Relaxed crystal structures

WCl4 (P-1), relaxed in r2SCAN+U+rVV10:
{"group": "P-1", "cell": {"a": 3.577, "b": 5.753, "c": 5.968, "alpha": 87.93, "beta": 89.07, "gamma": 88.92}, "sites": [["W", "1a", 0, 0, 0], ["Cl", "2i", 0.0001, 0.738, 0.303], ["Cl", "2i", 0.4977, 0.2221, 0.1762]]}

WCl4 (Fdd2), relaxed in r2SCAN+U+rVV10:
{"group": "Fdd2", "cell": {"a": 11.693, "b": 11.025, "c": 7.44}, "sites": [["W", "8a", 0, 0, 0], ["Cl", "16b", 0.1655, 0.1398, 0.9832], ["Cl", "16b", 0.0911, 0.8761, 0.1941]]}

WCl5 (C2/c), relaxed in r2SCAN+U+rVV10:
{"group": "C2/c", "cell": {"a": 11.844, "b": 6.143, "c": 8.767, "beta": 111.11}, "sites": [["W", "4a", 0, 0, 0], ["Cl", "4e", 0, 0.8198, 0.25], ["Cl", "8f", 0.9045, 0.3063, 0.0451], ["Cl", "8f", 0.8139, 0.8518, 0.8622]]}

CsW2Cl7 (P42/mmc), relaxed in r2SCAN+U+rVV10:
{"group": "P4_2/mmc", "cell": {"a": 7.175, "c": 9.915}, "sites": [["Cs", "2f", 0.5, 0.5, 0.25], ["W", "2a", 0, 0, 0], ["W", "2c", 0, 0.5, 0], ["Cl", "2e", 0, 0, 0.25], ["Cl", "4i", 0, 0.5, 0.2439], ["Cl", "8q", 0.2398, 0.2483, 0]]}

WCl4 (C2), relaxed in r2SCAN+U+rVV10:
{"group": "C2", "cell": {"a": 11.616, "b": 6.141, "c": 6.944, "beta": 107.85}, "sites": [["W", "4c", 0.8737, 0.018, 0.1934], ["Cl", "2a", 0, 0.8346, 0], ["Cl", "2b", 0, 0.825, 0.5], ["Cl", "4c", 1.0003, 0.3065, 0.2469], ["Cl", "4c", 0.749, 0.1381, 0.3647], ["Cl", "4c", 0.738, 0.164, 0.8726]]}

WCl4 (Ccc2), relaxed in r2SCAN+U+rVV10:
{"group": "Ccc2", "cell": {"a": 7.005, "b": 10.325, "c": 13.987}, "sites": [["W", "4a", 0, 0, 0.072], ["W", "4c", 0.25, 0.25, 0.9275], ["Cl", "8d", 0.2461, -0.0079, 0.1777], ["Cl", "8d", 0.0158, 0.2383, 0.0617], ["Cl", "8d", 0.2339, 0.0118, 0.9378], ["Cl", "8d", 0.0033, 0.2599, 0.8221]]}

W2Cl7 (C2), relaxed in r2SCAN+U+rVV10:
{"group": "C2", "cell": {"a": 8.907, "b": 9.353, "c": 11.753, "beta": 103.07}, "sites": [["W", "4c", 0.3446, 0.844, 0.314], ["W", "4c", 0.1487, 0.1734, 0.1864], ["Cl", "2a", 0, 0.2737, 0], ["Cl", "2b", 0, 0.247, 0.5], ["Cl", "4c", 0.1321, 0.7719, 0.3734], ["Cl", "4c", 0.3746, 0.2481, 0.132], ["Cl", "4c", 0.3021, 0.0868, 0.3791], ["Cl", "4c", 0.2052, 0.9253, 0.1285], ["Cl", "4c", 0.3932, 0.6103, 0.2344], ["Cl", "4c", 0.0934, 0.4071, 0.2716]]}

WCl4 (Fdd2), relaxed in r2SCAN:
{"group": "Fdd2", "cell": {"a": 11.565, "b": 11.012, "c": 7.738}, "sites": [["W", "8a", 0, 0, 0], ["Cl", "16b", 0.1622, 0.1438, 0.9917], ["Cl", "16b", 0.0953, 0.8787, 0.1839]]}
